Relaxed structures: P63mc BeO(10-10) on Fd-3m Si(100)

6 cells of BeO(10-10) on 5 of Si(100), with [1-210] along [001]; the film is strained by +3.7% and +1.0% in the plane and −0.8% along its normal. The learned potential PET-MAD placed the film on the substrate, for up to three pairs of terminations. DFT then relaxed up to 6 Å on each side of the interface, with the rest of the substrate held and the rest of the film rigid, and the same atoms of each slab alone.

The interface (84 Be, 10 H, 84 O and 85 Si atoms), relaxed in r2SCAN+rVV10:
263
Lattice="3.8403 3.8403 0 -11.5209 7.6806 0 0 0 53.76" pbc="T T F"
H -1.918 1.659 7.206
H -5.758 5.5 7.206
H -1.917 5.5 7.206
H -9.598 9.34 7.206
H -5.758 9.34 7.206
H -1.926 3.691 8.356
H 1.915 3.691 8.356
H -9.606 7.531 8.356
H -5.766 7.531 8.356
H -1.926 7.531 8.356
Si -1.92 2.223 8.58
Si 1.92 2.223 8.58
Si -5.761 6.063 8.58
Si -1.92 6.063 8.58
Si -5.761 9.904 8.58
Si -0.001 1.895 9.871
Si -7.682 5.736 9.871
Si -3.842 5.736 9.871
Si -0.001 5.736 9.871
Si -7.682 9.576 9.871
Si -3.84 3.818 11.228
Si 0 3.818 11.228
Si -7.68 7.658 11.228
Si -3.84 7.658 11.228
Si -7.68 11.498 11.228
Si -5.761 3.842 12.584
Si -1.921 3.842 12.584
Si 1.92 3.842 12.584
Si -9.601 7.683 12.584
Si -5.761 7.683 12.584
Si -1.92 1.92 13.938
Si 1.92 1.92 13.938
Si -5.76 5.76 13.938
Si -1.92 5.76 13.938
Si -5.76 9.601 13.938
Si 0 1.92 15.296
Si -7.681 5.76 15.296
Si -3.84 5.76 15.296
Si 0 5.76 15.296
Si -7.681 9.601 15.296
Si 0 0 16.654
Si -3.84 3.84 16.654
Si 0 3.84 16.654
Si -7.681 7.681 16.654
Si -3.84 7.681 16.654
Si -5.76 3.84 18.012
Si -1.92 3.84 18.012
Si 1.92 3.84 18.012
Si -9.601 7.681 18.012
Si -5.76 7.681 18.012
Si -1.92 1.92 19.369
Si 1.92 1.92 19.369
Si -5.76 5.76 19.369
Si -1.92 5.76 19.369
Si -5.76 9.601 19.369
Si 0 1.92 20.727
Si -7.681 5.76 20.727
Si -3.84 5.76 20.727
Si 0 5.76 20.727
Si -7.681 9.601 20.727
Si 0 0 22.085
Si -3.84 3.84 22.085
Si 0 3.84 22.085
Si -7.681 7.681 22.085
Si -3.84 7.681 22.085
Si -5.76 3.84 23.443
Si -1.92 3.84 23.443
Si 1.92 3.84 23.443
Si -9.601 7.681 23.443
Si -5.76 7.681 23.443
Si -1.92 1.92 24.8
Si 1.92 1.92 24.8
Si -5.76 5.76 24.8
Si -1.92 5.76 24.8
Si -5.76 9.601 24.8
Si -3.829 5.771 26.069
Si 0.009 1.898 26.177
Si -0.005 5.719 26.219
Si -7.694 5.786 26.18
Si -7.682 9.665 26.158
Si -3.848 3.914 27.435
Si -3.876 7.627 27.447
Si -7.657 7.766 27.499
Si 0.006 3.74 27.624
Si 3.796 3.866 27.61
Si -5.78 3.865 28.737
Si -2.006 3.844 28.878
Si -9.557 7.685 28.855
Si -5.73 7.651 28.881
Si 1.914 3.827 29.137
Si -1.596 5.828 30.042
Si -5.086 9.584 30.016
Si -2.963 2.032 30.131
Si -6.465 5.702 30.083
Si 1.472 1.769 30.348
O -2.656 2.18 31.936
O -5.91 5.475 31.859
Be -2.791 6.276 31.991
O -9.113 8.738 31.994
Be -6.037 9.553 32.039
Be 0.328 2.972 32.082
O -3.937 7.38 32.109
O -0.738 4.118 32.157
Be -4.784 4.349 32.241
Be -8.008 7.582 32.228
O -7.186 10.623 32.171
Be -1.531 1.066 32.261
Be -2.116 3.662 32.731
O -3.363 4.827 32.726
Be -5.315 6.92 32.691
O -6.568 8.065 32.723
O 1.759 3.543 32.795
Be -7.337 4.902 32.76
Be -0.27 5.494 32.775
O -1.395 6.798 32.833
Be -10.509 8.105 32.799
Be -8.508 10.082 32.786
O -0.193 1.611 32.865
O -8.448 6.184 32.87
O -1.793 3.243 34.341
O 0.166 5.18 34.35
Be -3.759 5.267 34.338
O -4.976 6.446 34.307
O -3.025 8.392 34.337
Be -6.95 8.467 34.348
Be -0.578 2.056 34.392
Be 1.342 3.96 34.372
Be -8.877 6.548 34.391
Be -1.844 7.182 34.371
O -10.066 7.753 34.377
O -8.165 9.643 34.367
O 0.785 2.618 35.116
Be -3.128 2.696 35.112
O -4.322 3.91 35.109
O 2.705 4.526 35.118
Be -1.203 4.603 35.103
O -2.407 5.817 35.095
Be -6.316 5.902 35.102
O -7.507 7.111 35.118
Be -4.394 7.808 35.092
O -5.597 9.014 35.104
Be -9.514 9.092 35.121
Be -7.592 11.008 35.112
Be -1.521 1.097 36.655
O -2.725 2.298 36.659
Be 0.399 3.017 36.655
O -0.805 4.218 36.659
Be -4.721 4.297 36.655
O -5.925 5.498 36.659
Be -2.801 6.218 36.655
O -4.005 7.418 36.659
Be -7.922 7.498 36.655
O -9.126 8.698 36.659
Be -6.002 9.418 36.655
O -7.205 10.618 36.659
O -0.164 1.659 37.419
O 1.756 3.579 37.419
Be -2.162 3.657 37.423
Be -7.282 4.937 37.423
O -3.364 4.859 37.419
Be -0.242 5.577 37.423
O -8.485 6.139 37.419
O -1.444 6.779 37.419
Be -5.362 6.857 37.423
Be -10.482 8.137 37.423
O -6.564 8.059 37.419
Be -8.562 10.057 37.423
Be -0.561 2.057 38.965
O -1.765 3.258 38.969
Be 1.359 3.977 38.965
O 0.155 5.178 38.969
Be -3.761 5.257 38.965
Be -8.882 6.537 38.965
O -4.965 6.458 38.969
Be -1.841 7.178 38.965
O -10.086 7.738 38.969
O -3.045 8.378 38.969
Be -6.962 8.458 38.965
O -8.165 9.658 38.969
O 0.796 2.619 39.729
Be -3.122 2.697 39.733
O -4.324 3.899 39.729
O 2.716 4.539 39.729
Be -1.202 4.617 39.733
O -2.404 5.819 39.729
Be -6.322 5.897 39.733
O -7.525 7.099 39.729
Be -4.402 7.817 39.733
O -5.604 9.019 39.729
Be -9.522 9.097 39.733
Be -7.602 11.017 39.733
Be -1.521 1.097 41.275
O -2.725 2.298 41.279
Be 0.399 3.017 41.275
O -0.805 4.218 41.279
Be -4.721 4.297 41.275
O -5.925 5.498 41.279
Be -2.801 6.218 41.275
O -4.005 7.418 41.279
Be -7.922 7.498 41.275
O -9.126 8.698 41.279
Be -6.002 9.418 41.275
O -7.205 10.618 41.279
O -0.164 1.659 42.039
O 1.756 3.579 42.039
Be -2.162 3.657 42.043
Be -7.282 4.937 42.043
O -3.364 4.859 42.039
Be -0.242 5.577 42.043
O -8.485 6.139 42.039
O -1.444 6.779 42.039
Be -5.362 6.857 42.043
Be -10.482 8.137 42.043
O -6.564 8.059 42.039
Be -8.562 10.057 42.043
Be -0.549 2.044 43.594
O -1.762 3.257 43.596
Be 1.371 3.964 43.594
Be -3.75 5.245 43.594
O 0.158 5.177 43.596
Be -8.87 6.525 43.594
O -4.962 6.457 43.596
Be -1.829 7.165 43.594
O -10.082 7.737 43.596
Be -6.95 8.445 43.594
O -3.042 8.377 43.596
O -8.162 9.657 43.596
O 0.804 2.611 44.326
Be -3.132 2.707 44.307
O -4.317 3.892 44.326
O 2.724 4.532 44.326
Be -1.212 4.627 44.307
O -2.397 5.812 44.326
Be -6.332 5.907 44.307
O -7.517 7.092 44.326
Be -4.412 7.827 44.307
O -5.597 9.012 44.326
Be -9.532 9.107 44.307
Be -7.612 11.027 44.307
O -2.721 2.294 45.939
O -0.801 4.214 45.939
O -5.921 5.494 45.939
O -4.001 7.414 45.939
O -9.121 8.694 45.939
O -7.201 10.615 45.939
Be -1.503 1.076 45.981
Be 0.417 2.996 45.981
Be -4.704 4.276 45.981
Be -2.783 6.197 45.981
Be -7.904 7.477 45.981
Be -5.984 9.397 45.981
Be -2.269 3.762 46.379
Be -7.389 5.042 46.379
Be -0.349 5.682 46.379
Be -5.469 6.963 46.379
Be -10.589 8.243 46.379
Be -8.669 10.163 46.379
O -0.131 1.623 46.58
O 1.79 3.543 46.58
O -3.331 4.823 46.58
O -8.451 6.103 46.58
O -1.411 6.743 46.58
O -6.531 8.023 46.58

The strained slab of P63mc BeO(10-10) alone (84 Be and 84 O atoms), relaxed in r2SCAN+rVV10:
168
Lattice="3.8403 3.8403 0 -11.5209 7.6806 0 0 0 28" pbc="T T F"
O -2.674 2.299 6.76
O -0.754 4.219 6.76
O -5.874 5.499 6.76
O -3.954 7.419 6.76
O -9.075 8.7 6.761
O -7.155 10.62 6.761
Be -1.614 1.239 6.952
Be 0.306 3.159 6.952
Be -4.814 4.439 6.952
Be -2.894 6.359 6.952
Be -8.014 7.639 6.952
Be -6.094 9.56 6.952
O -0.148 1.693 7.399
O 1.772 3.614 7.399
Be -2.128 3.673 7.353
O -3.349 4.894 7.399
Be -7.248 4.953 7.353
Be -0.208 5.593 7.353
O -8.469 6.174 7.399
O -1.428 6.814 7.399
Be -5.328 6.873 7.353
O -6.549 8.094 7.399
Be -10.448 8.153 7.353
Be -8.528 10.073 7.353
Be -0.556 2.101 9.035
O -1.741 3.287 9.021
Be 1.364 4.021 9.035
O 0.179 5.207 9.021
Be -3.756 5.301 9.035
O -4.942 6.486 9.021
Be -8.877 6.582 9.035
Be -1.836 7.222 9.035
O -10.062 7.767 9.021
O -3.022 8.407 9.021
Be -6.956 8.502 9.035
O -8.142 9.687 9.021
O 0.813 2.653 9.749
O -4.307 3.933 9.749
O 2.733 4.573 9.749
O -2.387 5.853 9.749
O -7.508 7.133 9.749
O -5.587 9.053 9.749
Be -3.092 2.717 9.751
Be -1.172 4.637 9.751
Be -6.292 5.917 9.751
Be -4.372 7.837 9.751
Be -9.492 9.117 9.751
Be -7.572 11.037 9.751
Be -1.504 1.131 11.306
O -2.707 2.332 11.31
Be 0.417 3.051 11.306
Be -4.704 4.331 11.306
O -0.787 4.252 11.31
O -5.908 5.532 11.31
Be -2.784 6.251 11.306
Be -7.904 7.531 11.306
O -3.987 7.452 11.31
O -9.108 8.732 11.31
Be -5.984 9.451 11.306
O -7.188 10.652 11.31
O -0.146 1.692 12.07
O 1.774 3.612 12.07
Be -2.144 3.69 12.074
O -3.347 4.892 12.07
Be -7.264 4.971 12.074
Be -0.224 5.611 12.074
O -8.467 6.173 12.07
O -1.426 6.812 12.07
Be -5.344 6.891 12.074
O -6.547 8.093 12.07
Be -10.465 8.171 12.074
Be -8.544 10.091 12.074
Be -0.543 2.091 13.616
O -1.747 3.291 13.62
Be 1.377 4.011 13.616
O 0.173 5.212 13.62
Be -3.744 5.291 13.616
O -4.947 6.492 13.62
Be -8.864 6.571 13.616
Be -1.824 7.211 13.616
O -10.068 7.772 13.62
O -3.027 8.412 13.62
Be -6.944 8.491 13.616
O -8.148 9.692 13.62
Be -3.104 2.73 14.384
O 0.814 2.652 14.38
O -4.307 3.932 14.38
O 2.734 4.572 14.38
Be -1.184 4.651 14.384
Be -6.304 5.931 14.384
O -2.387 5.853 14.38
O -7.507 7.133 14.38
Be -4.384 7.851 14.384
Be -9.505 9.131 14.384
O -5.587 9.053 14.38
Be -7.584 11.051 14.384
Be -1.504 1.131 15.927
O -2.707 2.332 15.93
Be 0.417 3.051 15.927
Be -4.704 4.331 15.927
O -0.787 4.252 15.93
O -5.908 5.532 15.93
Be -2.784 6.251 15.927
Be -7.904 7.531 15.927
O -3.987 7.452 15.93
O -9.108 8.732 15.93
Be -5.984 9.451 15.927
O -7.188 10.652 15.93
O -0.146 1.692 16.69
O 1.774 3.612 16.69
Be -2.144 3.69 16.694
O -3.347 4.892 16.69
Be -7.264 4.971 16.694
Be -0.224 5.611 16.694
O -8.467 6.173 16.69
O -1.426 6.812 16.69
Be -5.344 6.891 16.694
O -6.547 8.093 16.69
Be -10.465 8.171 16.694
Be -8.544 10.091 16.694
Be -0.532 2.078 18.245
O -1.744 3.29 18.247
Be 1.388 3.998 18.245
O 0.176 5.21 18.247
Be -3.732 5.278 18.245
O -4.944 6.49 18.247
Be -8.852 6.558 18.245
Be -1.812 7.198 18.245
O -10.065 7.771 18.247
O -3.024 8.411 18.247
Be -6.932 8.478 18.245
O -8.144 9.691 18.247
O 0.821 2.645 18.978
Be -3.114 2.74 18.958
O -4.299 3.925 18.978
O 2.741 4.565 18.978
Be -1.194 4.66 18.958
O -2.379 5.845 18.978
Be -6.314 5.941 18.958
O -7.499 7.125 18.978
Be -4.394 7.861 18.958
O -5.579 9.046 18.978
Be -9.515 9.141 18.958
Be -7.594 11.061 18.958
Be -1.486 1.11 20.633
O -2.703 2.328 20.591
Be 0.434 3.03 20.633
O -0.783 4.248 20.591
Be -4.686 4.31 20.633
O -5.903 5.528 20.591
Be -2.766 6.23 20.633
O -3.983 7.448 20.591
Be -7.886 7.51 20.633
O -9.104 8.728 20.591
Be -5.966 9.43 20.633
O -7.184 10.648 20.591
Be -2.251 3.796 21.031
Be -7.371 5.076 21.031
Be -0.331 5.716 21.031
Be -5.451 6.996 21.031
Be -10.572 8.276 21.031
Be -8.651 10.196 21.031
O -0.113 1.656 21.232
O 1.807 3.577 21.232
O -3.313 4.857 21.232
O -8.434 6.137 21.232
O -1.393 6.777 21.232
O -6.513 8.057 21.232
